Relaxed structures: Pa-3 PtAs2(100) on Cmce Ba2PdF6(100)

1 cell of PtAs2(100) on 1 of Ba2PdF6(100), with [010] along [001]; the film is strained by +2.4% and +2.4% in the plane and −0.9% along its normal. The learned potential PET-MAD placed the film on the substrate, for up to three pairs of terminations. DFT then relaxed up to 6 Å on each side of the interface, with the rest of the substrate held and the rest of the film rigid, and the same atoms of each slab alone.

The interface (32 As, 12 Ba, 36 F, 6 Pd and 16 Pt atoms), relaxed in r2SCAN+rVV10:
102
Lattice="6.1398 0 0 0 6.141 0 0 0 64" pbc="T T F"
F 1.495 1.486 7.754
F 4.655 4.646 7.758
Ba 0.005 3.067 8.977
Ba 3.072 6.137 8.976
F 5.14 1 10.322
F 1.003 5.144 10.317
F 2.086 2.078 10.38
F 4.071 4.059 10.386
Pd 0.001 0 11.731
Pd 3.074 3.067 11.761
F 5.154 0.982 13.146
F 2.084 2.089 13.146
F 4.056 4.052 13.146
F 0.986 5.159 13.146
Ba 3.07 0 14.476
Ba 0 3.071 14.476
F 1.535 1.502 16.005
F 4.605 1.568 16.005
F 1.535 4.573 16.005
F 4.605 4.639 16.005
Ba 0 0 17.534
Ba 3.07 3.071 17.534
F 4.056 0.982 18.864
F 0.986 2.089 18.864
F 5.154 4.052 18.864
F 2.084 5.159 18.864
Pd 3.07 0 20.267
Pd 0 3.071 20.267
F 4.056 0.982 21.671
F 0.986 2.089 21.671
F 5.154 4.052 21.671
F 2.084 5.159 21.671
Ba 0 0 23.001
Ba 3.07 3.071 23.001
F 1.535 1.502 24.53
F 4.605 1.568 24.53
F 1.535 4.573 24.53
F 4.605 4.639 24.53
Ba 3.07 0 26.059
Ba 0 3.071 26.059
F 5.16 0.981 27.417
F 2.064 2.07 27.417
F 4.031 4.025 27.36
F 0.982 5.153 27.421
Pd 3.07 3.067 28.792
Pd 0 6.139 28.832
F 5.157 1.024 30.234
F 2.1 2.134 30.236
F 4.089 4.043 30.171
F 0.979 5.116 30.239
Ba 3.071 6.133 31.43
Ba 6.135 3.069 31.595
F 1.046 1.151 32.815
F 4.851 4.769 32.906
As 3.78 1.723 34.237
As 2.15 4.708 34.274
Pt 1.5 0.871 35
Pt 4.434 3.999 35.027
As 5.218 0.235 35.542
As 0.704 3.267 35.556
As 2.152 0.223 37.197
As 3.789 3.288 37.207
Pt 4.515 0.947 37.852
Pt 1.428 4.008 37.857
As 0.711 1.664 38.537
As 5.232 4.741 38.533
As 3.792 1.665 40.154
As 2.15 4.725 40.155
Pt 1.43 0.947 40.835
Pt 4.499 4.019 40.833
As 5.207 0.227 41.513
As 0.706 3.312 41.512
As 2.14 0.229 43.124
As 3.778 3.308 43.123
Pt 4.501 0.946 43.803
Pt 1.43 4.016 43.801
As 0.724 1.666 44.485
As 5.222 4.721 44.481
As 3.792 1.665 46.093
As 2.15 4.725 46.094
Pt 1.43 0.947 46.773
Pt 4.499 4.019 46.772
As 5.207 0.227 47.451
As 0.706 3.312 47.45
As 2.14 0.229 49.063
As 3.778 3.308 49.062
Pt 4.501 0.946 49.742
Pt 1.43 4.016 49.74
As 0.724 1.666 50.423
As 5.222 4.721 50.419
As 3.771 1.677 52.038
As 2.171 4.747 52.039
Pt 1.451 0.94 52.709
Pt 4.495 4.008 52.709
As 5.24 0.216 53.305
As 0.702 3.288 53.308
As 2.179 0.268 55.116
As 3.765 3.336 55.113
Pt 4.575 0.985 55.513
Pt 1.368 4.059 55.518
As 0.631 1.826 56.229
As 5.31 4.898 56.227

The strained slab of Pa-3 PtAs2(100) alone (32 As and 16 Pt atoms), relaxed in r2SCAN+rVV10:
48
Lattice="6.1398 0 0 0 6.141 0 0 0 35.84" pbc="T T F"
As 3.693 2.034 6.97
As 2.265 5.104 6.972
Pt 1.495 1.177 7.732
Pt 4.464 4.248 7.731
As 5.237 0.458 8.109
As 0.721 3.528 8.109
As 3.775 3.299 9.848
As 2.183 0.229 9.85
Pt 4.531 0.978 10.489
Pt 1.427 4.047 10.489
As 0.72 1.694 11.162
As 5.238 4.766 11.158
As 3.803 1.686 12.788
As 2.16 4.747 12.79
Pt 1.441 0.968 13.469
Pt 4.51 4.04 13.467
As 5.218 0.249 14.147
As 0.717 3.333 14.146
As 2.151 0.251 15.758
As 3.789 3.33 15.758
Pt 4.512 0.967 16.438
Pt 1.441 4.038 16.436
As 0.735 1.687 17.119
As 5.232 4.742 17.115
As 3.803 1.686 18.727
As 2.16 4.747 18.729
Pt 1.441 0.968 19.408
Pt 4.51 4.04 19.406
As 5.218 0.249 20.086
As 0.717 3.333 20.085
As 2.151 0.251 21.697
As 3.789 3.33 21.696
Pt 4.512 0.967 22.376
Pt 1.441 4.038 22.375
As 0.735 1.687 23.058
As 5.232 4.742 23.054
As 3.781 1.699 24.672
As 2.181 4.768 24.674
Pt 1.461 0.962 25.344
Pt 4.506 4.03 25.343
As 5.25 0.237 25.939
As 0.713 3.309 25.943
As 3.775 3.357 27.748
As 2.19 0.289 27.75
Pt 4.585 1.006 28.147
Pt 1.379 4.08 28.152
As 0.641 1.848 28.864
As 5.32 4.919 28.861
